Relaxed crystal structures

K2TeSe2 (Immm), relaxed in r2SCAN:
{"group": "Immm", "cell": {"a": 9.671, "b": 7.873, "c": 4.105}, "sites": [["Te", "2a", 0, 0, 0], ["Se", "4h", 0, 0.253, 0.5], ["K", "4f", 0.2014, 0.5, 0]]}

K2TeSe2 (Imm2), relaxed in r2SCAN:
{"group": "Imm2", "cell": {"a": 9.681, "b": 7.834, "c": 4.188}, "sites": [["Te", "2a", 0, 0, 0.045], ["Se", "4d", 0, 0.2553, 0.4729], ["K", "4c", 0.2975, 0, 0.5047]]}

K2TeSe2 (Cmc21), relaxed in r2SCAN:
{"group": "Cmc2_1", "cell": {"a": 7.877, "b": 10.569, "c": 7.801}, "sites": [["K", "4a", 0, 0.0795, 0], ["K", "4a", 0, 0.3977, 0.1986], ["Te", "4a", 0, 0.2795, 0.6369], ["Se", "8b", 0.2474, 0.3435, 0.8377]]}

KSbSe2 (R-3m), relaxed in r2SCAN:
{"group": "R-3m", "cell": {"a": 4.2, "c": 23.076}, "sites": [["K", "3a", 0, 0, 0], ["Sb", "3b", 0, 0, 0.5], ["Se", "6c", 0, 0, 0.2364]]}

K2TeSe2 (Pmmn), relaxed in r2SCAN:
{"group": "Pmmn", "origin": 1, "cell": {"a": 9.565, "b": 7.795, "c": 4.321}, "sites": [["Te", "2a", 0, 0, 0.3136], ["Se", "4e", 0, 0.2603, 0.6923], ["K", "4f", 0.296, 0, 0.7927]]}

KNaSe3 (Cmc21), relaxed in PBE:
{"group": "Cmc2_1", "cell": {"a": 7.47, "b": 10.75, "c": 7.154}, "sites": [["Na", "4a", 0, 0.092, 0.01], ["K", "4a", 0, 0.3983, 0.231], ["Se", "4a", 0, 0.2862, 0.6836], ["Se", "8b", 0.2657, 0.3582, 0.8508]]}

KNaSe3 (Cmc21), relaxed in r2SCAN:
{"group": "Cmc2_1", "cell": {"a": 7.449, "b": 10.556, "c": 7.145}, "sites": [["Na", "4a", 0, 0.0915, 0.01], ["K", "4a", 0, 0.3953, 0.2329], ["Se", "4a", 0, 0.2897, 0.6866], ["Se", "8b", 0.2623, 0.3608, 0.8529]]}

KNaSe3 (Cmc21), relaxed in PBE:
{"group": "Cmc2_1", "cell": {"a": 7.567, "b": 9.888, "c": 7.857}, "sites": [["K", "4a", 0, 0.0511, 0], ["Na", "4a", 0, 0.3846, 0.1334], ["Se", "4a", 0, 0.3127, 0.6334], ["Se", "8b", 0.2506, 0.3045, 0.8252]]}

KLiSe3 (Cmc21), relaxed in PBE:
{"group": "Cmc2_1", "cell": {"a": 7.336, "b": 9.437, "c": 7.619}, "sites": [["K", "4a", 0, -0.0133, 0], ["Li", "4a", 0, 0.3386, 0.0141], ["Se", "4a", 0, 0.3616, 0.5492], ["Se", "8b", 0.2466, 0.2813, 0.7346]]}

KTaSe2 (P-6m2), relaxed in HSE06:
{"group": "P-6m2", "cell": {"a": 3.564, "c": 8.153}, "sites": [["K", "1a", 0, 0, 0], ["Ta", "1b", 0, 0, 0.5], ["Se", "2h", "1/3", "2/3", 0.3013]]}
